Relaxed structures from a DFT study of a free-standing 0.98 nm diameter [100] nanowire of TaP (I41md); 16 atoms per repeat

They can include metastable forms, forms that only their symmetry keeps from distorting, and reference structures, such as a clean host or a free molecule. Many lattices were held, and may come from another functional.

A wire (8 P and 8 Ta atoms), relaxed in PBEsol:
16
Lattice="3.3248 0 0 0 20.4 0 0 -10.2 17.6669" pbc="T F F"
P 0 6.463 5.539
P 0 3.077 5.626
Ta 1.662 4.802 6.5
Ta 1.662 7.93 6.606
Ta 1.662 1.668 6.74
P 1.662 9.737 8.142
P 1.662 3.267 8.44
P 1.662 6.437 8.44
Ta 0 1.619 9.209
Ta 0 8.138 9.283
Ta 0 4.835 9.384
P 1.662 1.396 11.083
P 1.662 7.988 11.204
P 1.662 4.769 11.297
Ta 0 3.066 11.837
Ta 0 6.406 12.006

A wire (8 P and 8 Ta atoms), relaxed in r2SCAN:
16
Lattice="3.3248 0 0 0 20.4 0 0 -10.2 17.6669" pbc="T F F"
P 0 6.491 5.479
P 0 3.066 5.593
Ta 1.662 4.818 6.476
Ta 1.662 7.922 6.607
Ta 1.662 1.69 6.723
P 1.662 9.773 8.095
P 1.662 3.273 8.438
P 1.662 6.443 8.452
Ta 0 1.624 9.273
Ta 0 8.191 9.255
Ta 0 4.846 9.436
P 1.662 1.187 11.181
P 1.662 8.04 11.202
P 1.662 4.782 11.413
Ta 0 2.972 11.682
Ta 0 6.481 12.031

A wire (8 P and 8 Ta atoms, net moment 1.4 μB), relaxed in r2SCAN:
16
Lattice="3.3248 0 0 0 20.4 0 0 -10.2 17.6669" pbc="T F F"
P 0 6.492 5.471
P 0 3.067 5.59
Ta 1.662 4.817 6.473
Ta 1.662 7.915 6.613
Ta 1.662 1.679 6.732
P 1.662 9.771 8.098
P 1.662 3.276 8.441
P 1.662 6.441 8.458
Ta 0 1.626 9.262
Ta 0 8.193 9.254
Ta 0 4.839 9.436
P 1.662 1.175 11.18
P 1.662 8.093 11.219
P 1.662 4.77 11.418
Ta 0 2.954 11.676
Ta 0 6.492 12.016
